Relaxed structures: Al0.8125Ga0.1875As0.3125P0.6875/AlP on AlP(110)

Each layer is strained to the substrate's lattice, and an alloy is one quasirandom cell.

Bulk Al0.8125Ga0.1875As0.3125P0.6875, strained in its (110) plane (13 Al, 5 As, 3 Ga and 11 P atoms), relaxed in r2SCAN+rVV10:
32
Lattice="7.7259 0 0 0 10.926 0 0 0 7.8601" pbc="T T T"
As 1.927 4.085 0.996
As 5.799 4.09 0.998
Al 0.004 5.544 0.984
Al 3.86 5.516 1.032
P 1.933 9.548 0.997
P 5.793 9.55 0.997
Al 0.007 10.892 1.03
Al 3.856 10.918 0.985
Al 5.798 2.655 2.948
P 0.01 1.327 2.954
P 3.853 1.322 2.955
Al 1.928 2.695 2.99
P 0.006 6.857 2.957
P 3.857 6.863 2.957
Al 1.933 8.213 2.952
Al 5.793 8.205 2.958
P 1.93 4.095 4.897
As 5.795 4.087 4.898
Ga 0.038 5.506 4.91
Ga 3.824 5.482 4.863
P 1.933 9.553 4.899
P 5.793 9.553 4.899
Ga 0 10.888 4.866
Al 3.863 10.911 4.91
Al 1.975 2.742 6.832
As 0.009 1.329 6.872
P 3.852 1.319 6.87
Al 5.749 2.701 6.878
P 0.007 6.856 6.868
As 3.858 6.859 6.869
Al 5.838 8.249 6.868
Al 1.889 8.257 6.873

A superlattice of the two layers (58 Al, 10 As, 6 Ga and 54 P atoms), relaxed in r2SCAN:
128
Lattice="7.7259 0 0 0 10.926 0 0 0 31.1719" pbc="T T T"
As 1.93 4.089 0.998
As 5.796 4.091 0.978
Al 0.002 5.541 1.009
Al 3.861 5.536 0.992
P 1.932 9.556 0.99
P 5.794 9.557 1.005
Al 0.004 10.917 0.984
Al 3.859 10.922 1
P 0.01 1.331 2.931
Al 5.796 2.662 2.937
P 3.856 6.868 2.935
P 3.852 1.329 2.964
Al 1.929 2.704 2.993
P 0.007 6.865 2.969
Al 1.932 8.224 2.95
Al 5.794 8.212 2.962
Ga 3.824 5.489 4.849
P 1.929 4.102 4.9
As 5.796 4.092 4.892
Ga 0.037 5.513 4.916
P 1.934 9.559 4.899
P 5.792 9.559 4.902
Ga -0.001 10.894 4.852
Al 3.863 10.919 4.915
Al 1.974 2.749 6.835
As 0.009 1.336 6.863
P 3.852 1.328 6.873
Al 5.749 2.709 6.877
P 0.006 6.862 6.872
As 3.858 6.862 6.861
Al 1.89 8.261 6.872
Al 5.837 8.253 6.868
Al 0.003 5.549 8.844
Al 3.856 10.925 8.844
As 1.927 4.09 8.861
As 5.799 4.094 8.863
Al 3.859 5.521 8.887
P 1.933 9.556 8.853
P 5.792 9.559 8.853
Al 0.006 10.899 8.883
P 0.009 1.329 10.812
P 3.853 1.326 10.814
Al 5.797 2.657 10.817
P 0.005 6.868 10.809
P 3.857 6.872 10.809
Al 1.932 8.223 10.81
Al 5.793 8.215 10.813
Al 1.928 2.697 10.855
Ga 3.823 5.485 12.711
Ga 0 10.898 12.731
P 1.929 4.099 12.76
As 5.795 4.089 12.771
Ga 0.037 5.51 12.754
P 1.934 9.558 12.764
P 5.791 9.557 12.76
Al 3.863 10.924 12.772
As 0.01 1.357 14.734
P 3.852 1.352 14.724
Al 1.974 2.778 14.723
P 0.007 6.832 14.719
As 3.857 6.837 14.73
Al 1.888 8.241 14.727
Al 5.839 8.229 14.714
Al 5.75 2.736 14.782
P 1.929 4.094 16.684
P 5.797 4.096 16.706
Al 3.862 5.442 16.725
Al 0.002 5.465 16.662
P 1.933 9.554 16.693
P 5.793 9.555 16.677
Al 0.003 10.9 16.733
Al 3.859 10.924 16.671
P 0 1.362 18.64
P 3.864 1.359 18.608
Al 1.93 2.724 18.614
Al 5.796 2.725 18.629
P -0.001 6.822 18.604
P 3.864 6.824 18.637
Al 1.933 8.183 18.618
Al 5.793 8.187 18.611
P 1.932 4.091 20.546
Al 0 5.458 20.543
P 1.932 9.552 20.548
P 5.795 9.553 20.545
Al 3.863 10.919 20.543
P 5.795 4.092 20.556
Al 3.863 5.456 20.562
Al 0.001 10.918 20.561
P 0.001 1.359 22.489
P 3.863 1.357 22.478
Al 1.932 2.725 22.478
Al 5.795 2.724 22.482
P 0.001 6.824 22.477
P 3.863 6.825 22.489
Al 1.932 8.19 22.482
Al 5.795 8.19 22.481
P 1.932 4.093 24.407
P 5.795 4.093 24.408
Al 0.001 5.458 24.412
Al 3.863 5.457 24.417
P 1.932 9.553 24.415
P 5.795 9.553 24.415
Al 0.001 10.919 24.418
Al 3.863 10.92 24.413
P 0.001 1.363 26.345
P 3.863 1.362 26.345
Al 1.932 2.73 26.34
Al 5.795 2.729 26.336
Al 1.932 8.184 26.345
Al 5.795 8.184 26.347
P 0.001 6.818 26.35
P 3.863 6.819 26.35
P 1.932 4.093 28.273
P 5.794 4.094 28.264
Al 0 5.46 28.291
Al 3.863 5.46 28.287
P 1.932 9.555 28.271
P 5.795 9.555 28.273
Al 0.001 10.914 28.27
Al 3.863 10.914 28.273
P -0.001 1.336 30.205
P 3.864 1.335 30.214
Al 1.931 2.694 30.177
Al 5.796 2.696 30.163
P -0.001 6.852 30.216
P 3.864 6.852 30.206
Al 1.933 8.209 30.213
Al 5.794 8.214 30.22
